Relaxed structures from a DFT study of interstitial H in amorphous Ga-Zn oxide (Ga:Zn = 1:5)

They can include metastable forms and reference structures, such as a clean host or a free molecule. Learned potentials proposed many of the starting structures, and made any amorphous part.

A periodic cell (Ga12HO78Zn60, charge -1), relaxed in r2SCAN:
151
Lattice="12.428 0 0 0 12.428 0 0 0 12.428" pbc="T T T"
Zn 2.915 1.673 0.026
O 8.969 8.874 0.036
Zn 4.802 9.369 0.109
O 5.857 7.694 0.189
O 3.191 3.614 0.356
O 0.17 8.104 0.408
O 9.787 3.468 0.591
Zn 5.905 5.663 0.579
O 0.628 11.56 0.563
O 6.246 3.601 0.676
Zn 2.693 11.465 0.663
Zn 6.535 12.179 0.676
Zn 7.542 7.857 1.119
O 8.653 11.759 1.071
Zn 8.042 2.729 1.162
O 0.024 4.904 1.311
Zn 9.448 5.379 1.258
Zn 0.218 9.824 1.305
Zn 1.909 4.651 1.367
Ga 9.22 10.087 1.43
O 2.313 6.88 1.637
O 3.825 10.096 1.608
O 2.528 0.777 1.699
O 7.716 6.005 1.659
Zn 4.686 3.551 1.936
Zn 0.306 6.817 1.911
Zn 0.633 0.512 2.001
Zn 11.199 3.548 1.954
O 10.877 9.997 2.13
O 5.149 5.385 2.475
Zn 2.782 8.698 2.468
O 7.993 9.23 2.488
O 6.243 12.336 2.555
O 12.217 2.159 2.731
Zn 8.219 0.089 2.948
O 8.069 2.108 2.963
Zn 3.478 6.088 3.087
O 1.094 9.45 3.082
Zn 4.929 10.984 3.064
O 2.44 4.402 3.242
O 10.023 4.609 3.192
Zn 3.275 1.055 3.499
Zn 6.871 5.581 3.459
O 11.724 7.004 3.454
O 4.674 2.511 3.598
Ga 11.16 10.857 3.711
O 0.131 12.084 3.735
Zn 6.324 1.569 3.866
Zn 0.93 3.291 3.921
O 3.58 7.771 3.989
O 9.786 12.059 4.001
Zn 11.201 1.141 4.057
O 3.486 11.712 4.078
Ga 7.613 9.108 4.241
Zn 1.76 10.973 4.238
Zn 8.88 3.309 4.313
Ga 11.008 5.637 4.408
O 6.959 7.33 4.434
Zn 0.119 8.368 4.528
O 5.976 9.975 4.459
O 2.136 2.037 4.831
Zn 3.489 3.583 4.78
O 7.437 4.431 4.935
Zn 5.242 8.152 4.87
O 12.272 4.402 5.134
O 7.259 0.451 5.155
O 11.407 9.816 5.164
O 10.142 2.074 5.333
Zn 2.683 8.128 5.714
O 8.707 8.98 5.687
O 10.191 6.434 5.826
O 1.926 9.897 5.849
Zn 6.096 11.489 5.796
Zn 9.045 0.442 5.858
Zn 8.36 6.943 5.851
O 0.984 7.283 5.95
H 4.699 0.01 6.179
O 2.948 4.58 6.305
Zn 1.177 5.344 6.335
Zn 11.396 3.124 6.46
Ga 10.109 9.867 6.451
Zn 1.955 1.544 6.642
O 4.377 7.903 6.607
Zn 7.072 4.353 6.827
O 9.537 11.47 7.15
O 7.24 6.385 7.314
O 6.436 10.37 7.311
O 10.056 4.078 7.432
Ga 1.96 10.692 7.44
O 1.179 12.328 7.393
Zn 5.161 6.421 7.469
O 0.494 2.638 7.647
O 7.599 2.67 7.737
Zn 10.591 5.875 7.663
Zn 0.287 7.772 7.689
Zn 4.498 12.347 7.783
Zn 3.649 3.72 7.9
O 11.119 9.099 7.877
Zn 5.042 9.245 7.9
O 3.46 1.682 7.993
O 5.359 4.604 7.964
O 0.149 5.817 8.064
Zn 12.214 0.916 8.332
O 3.606 10.62 8.333
O 10.341 1.437 8.526
Ga 9.253 2.907 8.527
Zn 6.389 1.78 8.825
O 1.26 9.399 8.753
Zn 7.361 10.983 8.778
O 9.483 6.656 9.044
Ga 7.447 7.182 9.01
Zn 9.909 12.082 9.004
Zn 0.535 4.126 9.068
O 5.529 7.702 9.051
O 5.851 0.008 9.206
Ga 12.057 10.034 9.336
Zn 9.841 8.497 9.363
O 7.967 8.948 9.446
Zn 2.462 1.781 9.581
O 2.516 3.845 9.561
O 11.864 11.81 9.624
Zn 5.961 4.698 9.88
Zn 2.845 9.842 10.059
O 5.574 2.86 10.163
O 8.569 11.507 10.232
O 9.054 3.482 10.281
O 7.273 5.965 10.423
O 11.859 3.814 10.634
Zn 9.156 5.446 10.585
O 11.138 9.16 10.596
Zn 4.986 7.326 10.836
Zn 4.912 11.968 10.835
O 1.556 1.38 11.103
Ga 3.013 4.642 11.16
O 4.648 5.455 11.244
Zn 7.796 9.847 11.188
O 3.188 11.276 11.244
Ga 10.461 2.855 11.326
O 3.402 8.452 11.276
Zn 0.053 0.187 11.407
O 1.59 5.762 11.464
O 10.758 1.095 11.68
Zn 9.055 0.227 11.779
Ga 5.963 2.299 11.821
Zn 12.155 5.291 11.813
O 6.153 10.669 11.869
O 10.327 6.122 12.061
Zn 10.783 8.018 12.079
O 4.774 0.968 12.237
O 7.514 1.357 12.221
Zn 1.997 7.513 12.168

A periodic cell (Ga12HO78Zn60, charge -1), relaxed in HSE06:
151
Lattice="12.428 0 0 0 12.428 0 0 0 12.428" pbc="T T T"
Zn 2.911 1.68 0.025
O 8.975 8.881 0.045
Zn 4.795 9.378 0.1
O 5.858 7.702 0.185
O 3.182 3.62 0.347
O 0.167 8.112 0.413
O 9.79 3.469 0.59
Zn 5.91 5.67 0.584
O 0.627 11.556 0.564
O 6.246 3.599 0.683
Zn 2.693 11.464 0.668
Zn 6.543 12.18 0.679
Zn 7.54 7.861 1.119
O 8.661 11.753 1.072
Zn 8.044 2.728 1.16
O 0.025 4.908 1.313
Zn 9.451 5.381 1.257
Zn 0.208 9.828 1.318
Zn 1.914 4.67 1.363
Ga 9.22 10.085 1.438
O 2.309 6.88 1.638
O 3.825 10.088 1.61
O 2.523 0.78 1.692
O 7.722 6.011 1.658
Zn 4.691 3.556 1.945
Zn 0.301 6.821 1.909
Zn 0.635 0.51 2.002
Zn 11.201 3.55 1.951
O 10.871 10.002 2.139
O 5.151 5.389 2.472
Zn 2.782 8.697 2.478
O 8.001 9.226 2.493
O 6.247 12.329 2.556
O 12.214 2.16 2.73
Zn 8.225 0.096 2.94
O 8.07 2.106 2.959
Zn 3.481 6.093 3.079
O 1.096 9.446 3.086
Zn 4.928 10.982 3.067
O 2.446 4.403 3.236
O 10.028 4.61 3.19
Zn 3.269 1.056 3.496
Zn 6.873 5.587 3.46
O 11.726 6.998 3.459
O 4.675 2.504 3.596
Ga 11.16 10.86 3.714
O 0.128 12.081 3.73
Zn 6.327 1.561 3.865
Zn 0.933 3.294 3.916
Zn 11.195 1.139 4.042
O 3.586 7.769 3.99
O 9.788 12.059 3.994
O 3.478 11.712 4.064
Ga 7.614 9.101 4.238
Zn 1.756 10.969 4.248
Zn 8.879 3.309 4.309
Ga 11.006 5.635 4.406
O 6.96 7.332 4.439
Zn 0.111 8.365 4.531
O 5.986 9.97 4.455
O 2.128 2.036 4.83
Zn 3.479 3.572 4.774
O 7.425 4.418 4.931
Zn 5.244 8.159 4.87
O 12.273 4.405 5.128
O 7.259 0.457 5.166
O 11.402 9.817 5.16
O 10.151 2.074 5.327
Zn 2.69 8.137 5.71
O 8.713 8.987 5.677
Zn 9.049 0.444 5.85
O 10.178 6.415 5.819
Zn 6.112 11.48 5.798
Zn 8.357 6.959 5.863
O 1.93 9.9 5.86
O 0.993 7.293 5.954
H 4.686 12.413 6.178
O 2.94 4.576 6.298
Zn 1.174 5.353 6.327
Ga 10.111 9.87 6.446
Zn 11.4 3.128 6.456
Zn 1.952 1.544 6.645
O 4.382 7.901 6.605
Zn 7.069 4.351 6.825
O 9.547 11.47 7.14
O 7.243 6.387 7.323
O 6.431 10.373 7.322
Ga 1.957 10.69 7.447
O 1.182 12.323 7.395
O 10.078 4.067 7.451
Zn 5.176 6.432 7.48
O 0.494 2.629 7.654
Zn 10.586 5.87 7.658
Zn 0.308 7.774 7.698
O 7.603 2.68 7.752
Zn 4.487 12.341 7.792
Zn 3.643 3.733 7.893
O 11.116 9.1 7.869
Zn 5.039 9.241 7.896
O 3.465 1.691 7.983
O 5.355 4.607 7.962
O 0.147 5.824 8.062
Zn 12.203 0.904 8.32
O 3.596 10.611 8.34
O 10.334 1.429 8.521
Ga 9.259 2.901 8.529
Zn 6.381 1.796 8.833
O 1.25 9.403 8.755
Zn 7.34 10.993 8.793
O 9.476 6.652 9.038
Ga 7.444 7.18 9.02
Zn 9.909 12.074 8.994
Zn 0.524 4.131 9.066
O 5.53 7.701 9.057
O 5.846 0.019 9.206
Zn 9.834 8.491 9.341
Ga 12.045 10.025 9.33
O 7.964 8.943 9.454
Zn 2.458 1.81 9.568
O 2.516 3.857 9.56
O 11.858 11.794 9.62
Zn 5.95 4.704 9.878
Zn 2.843 9.843 10.066
O 5.587 2.866 10.18
O 8.572 11.509 10.229
O 9.072 3.48 10.279
O 7.274 5.961 10.421
O 11.867 3.805 10.643
Zn 9.155 5.445 10.578
O 11.137 9.133 10.576
Zn 4.975 7.324 10.84
Zn 4.922 11.973 10.849
O 1.572 1.358 11.089
Ga 3.01 4.645 11.16
O 4.641 5.455 11.241
Zn 7.81 9.848 11.191
Ga 10.465 2.854 11.328
O 3.393 8.446 11.275
O 3.21 11.257 11.259
Zn 0.055 0.186 11.402
O 1.588 5.759 11.465
O 10.758 1.097 11.676
Zn 9.057 0.227 11.781
Ga 5.966 2.301 11.832
Zn 12.153 5.282 11.818
O 6.162 10.671 11.871
O 10.327 6.123 12.059
Zn 10.784 8.017 12.074
O 4.775 0.978 12.237
O 7.514 1.356 12.225
Zn 1.986 7.507 12.167
